Relaxed crystal structures

Ni3Te4 (C2/m), relaxed in r2SCAN+rVV10:
{"group": "C2/m", "cell": {"a": 12.561, "b": 3.941, "c": 6.689, "beta": 122.04}, "sites": [["Ni", "2a", 0, 0, 0], ["Ni", "4i", 0.2532, 0, 0.241], ["Te", "4i", 0.1231, 0, 0.7823], ["Te", "4i", 0.3699, 0, 0.7057]]}

TaNi3 (I4/mmm), relaxed in r2SCAN+rVV10:
{"group": "I4/mmm", "cell": {"a": 3.588, "c": 7.392}, "sites": [["Ta", "2a", 0, 0, 0], ["Ni", "2b", 0, 0, 0.5], ["Ni", "4d", 0, 0.5, 0.25]]}

TaNi2 (I4/mmm), relaxed in r2SCAN+rVV10:
{"group": "I4/mmm", "cell": {"a": 3.135, "c": 7.805}, "sites": [["Ta", "2a", 0, 0, 0], ["Ni", "4e", 0, 0, 0.3334]]}
